Relaxed crystal structures

AgCuCdSiS4 (I-4), relaxed in r2SCAN+rVV10:
{"group": "I-4", "cell": {"a": 5.537, "c": 10.586}, "sites": [["Ag", "2a", 0, 0, 0], ["Cu", "2b", 0, 0, 0.5], ["Cd", "2c", 0, 0.5, 0.25], ["Si", "2d", 0, 0.5, 0.75], ["S", "8g", 0.1997, 0.2641, 0.6286]]}

AgCuCdSiS4 (Pc), relaxed in r2SCAN+rVV10:
{"group": "Pn", "cell": {"a": 7.665, "b": 6.63, "c": 6.399, "beta": 89.67}, "sites": [["Ag", "2a", 0.25, 0.1722, 0], ["Cu", "2a", 0.7576, 0.1818, -0.0089], ["Cd", "2a", 0.0045, 0.3523, 0.4837], ["Si", "2a", 0.004, 0.6788, 0.9825], ["S", "2a", 0.9883, 0.373, 0.8804], ["S", "2a", 0.0202, 0.6963, 0.3149], ["S", "2a", 0.2284, 0.8186, 0.8452], ["S", "2a", 0.7798, 0.8492, 0.8876]]}
